Relaxed structures: P63/mmc Tc(10-10) on Fm-3m CsH(100)

5 cells of Tc(10-10) on 3 of CsH(100), with [0001] along [011]; the film is strained by +2.0% and −2.0% in the plane and +0.5% along its normal. The learned potential PET-MAD placed the film on the substrate, for up to three pairs of terminations. DFT then relaxed up to 6 Å on each side of the interface, with the rest of the substrate held and the rest of the film rigid, and the same atoms of each slab alone.

The interface (Cs18H18Tc50), relaxed in r2SCAN+rVV10:
86
Lattice="4.4652 0 0 0 13.3955 0 0 0 43.2" pbc="T T F"
Cs 2.232 2.231 7.201
Cs 2.232 6.696 7.201
Cs 2.232 11.161 7.201
H 4.46 4.459 7.266
H 4.46 8.924 7.266
H 4.46 13.389 7.266
H 2.224 2.231 10.342
H 2.224 6.696 10.342
H 2.224 11.161 10.342
Cs 0.012 0.009 10.356
Cs 0.012 4.474 10.356
Cs 0.012 8.939 10.356
H 0 0 13.521
Cs 2.233 2.233 13.521
H 0 4.465 13.521
Cs 2.233 6.698 13.521
H 0 8.93 13.521
Cs 2.233 11.163 13.521
Cs 0 0 16.679
H 2.233 2.233 16.679
Cs 0 4.465 16.679
H 2.233 6.698 16.679
Cs 0 8.93 16.679
H 2.233 11.163 16.679
Cs 2.245 2.215 19.82
H 0.009 4.45 19.778
Cs 2.243 6.675 19.841
H 0.009 8.901 19.781
Cs 2.244 11.138 19.813
H 0.01 13.373 19.756
Cs 0.07 4.563 23.145
Cs 0.071 8.758 23.141
Cs 0.068 13.347 23.127
H 2.303 6.65 24
H 2.307 2.574 24.508
H 2.307 10.64 24.51
Tc 2.3 6.61 25.82
Tc 2.304 1.26 25.866
Tc 2.304 3.885 25.898
Tc 2.305 9.327 25.899
Tc 2.303 11.954 25.864
Tc 0.073 2.579 26.643
Tc 0.074 5.275 26.633
Tc 0.074 7.93 26.633
Tc 0.073 10.629 26.644
Tc 0.073 13.3 26.635
Tc 2.308 2.59 28.115
Tc 2.307 10.623 28.114
Tc 2.304 5.275 28.194
Tc 2.305 7.935 28.191
Tc 2.304 13.303 28.225
Tc 0.075 6.605 28.936
Tc 0.071 1.242 28.956
Tc 0.073 3.924 28.951
Tc 0.071 9.286 28.951
Tc 0.074 11.967 28.956
Tc 2.305 1.251 30.523
Tc 2.302 3.925 30.507
Tc 2.302 6.604 30.529
Tc 2.304 9.283 30.506
Tc 2.301 11.957 30.523
Tc 0.078 2.587 31.314
Tc 0.078 5.266 31.314
Tc 0.078 7.945 31.314
Tc 0.078 10.624 31.314
Tc 0.078 13.303 31.314
Tc 2.301 2.583 32.917
Tc 2.301 5.262 32.917
Tc 2.301 7.941 32.917
Tc 2.301 10.62 32.917
Tc 2.301 13.299 32.917
Tc 0.084 1.244 33.727
Tc 0.084 3.924 33.727
Tc 0.084 6.603 33.727
Tc 0.084 9.282 33.727
Tc 0.084 11.961 33.727
Tc 2.306 1.246 35.269
Tc 2.306 3.925 35.269
Tc 2.306 6.604 35.269
Tc 2.306 9.283 35.269
Tc 2.306 11.962 35.269
Tc 0.075 2.578 35.956
Tc 0.075 5.257 35.956
Tc 0.075 7.936 35.956
Tc 0.075 10.615 35.956
Tc 0.075 13.294 35.956

The strained slab of P63/mmc Tc(10-10) alone (Tc50), relaxed in r2SCAN+rVV10:
50
Lattice="4.4652 0 0 0 13.3955 0 0 0 24" pbc="T T F"
Tc 2.311 1.234 7.001
Tc 2.311 3.913 7.001
Tc 2.311 6.592 7.001
Tc 2.311 9.272 7.001
Tc 2.311 11.951 7.001
Tc 0.08 2.574 7.692
Tc 0.08 5.253 7.692
Tc 0.08 7.932 7.691
Tc 0.08 10.612 7.692
Tc 0.081 13.291 7.693
Tc 2.311 2.573 9.216
Tc 2.311 5.253 9.216
Tc 2.31 7.932 9.216
Tc 2.311 10.611 9.216
Tc 2.31 13.29 9.217
Tc 0.078 1.234 10.02
Tc 0.081 3.913 10.019
Tc 0.08 6.593 10.018
Tc 0.079 9.271 10.018
Tc 0.078 11.95 10.019
Tc 2.308 1.237 11.608
Tc 2.306 3.915 11.608
Tc 2.309 6.595 11.608
Tc 2.308 9.274 11.608
Tc 2.306 11.953 11.608
Tc 0.081 2.577 12.394
Tc 0.081 5.256 12.394
Tc 0.081 7.935 12.394
Tc 0.081 10.614 12.394
Tc 0.081 13.293 12.394
Tc 2.304 2.573 13.997
Tc 2.304 5.252 13.997
Tc 2.304 7.931 13.997
Tc 2.304 10.61 13.997
Tc 2.304 13.289 13.997
Tc 0.087 1.234 14.807
Tc 0.087 3.913 14.807
Tc 0.087 6.593 14.807
Tc 0.087 9.272 14.807
Tc 0.087 11.951 14.807
Tc 2.309 1.235 16.349
Tc 2.309 3.915 16.349
Tc 2.309 6.594 16.349
Tc 2.309 9.273 16.349
Tc 2.309 11.952 16.349
Tc 0.078 2.568 17.036
Tc 0.078 5.247 17.036
Tc 0.078 7.926 17.036
Tc 0.078 10.605 17.036
Tc 0.078 13.284 17.036
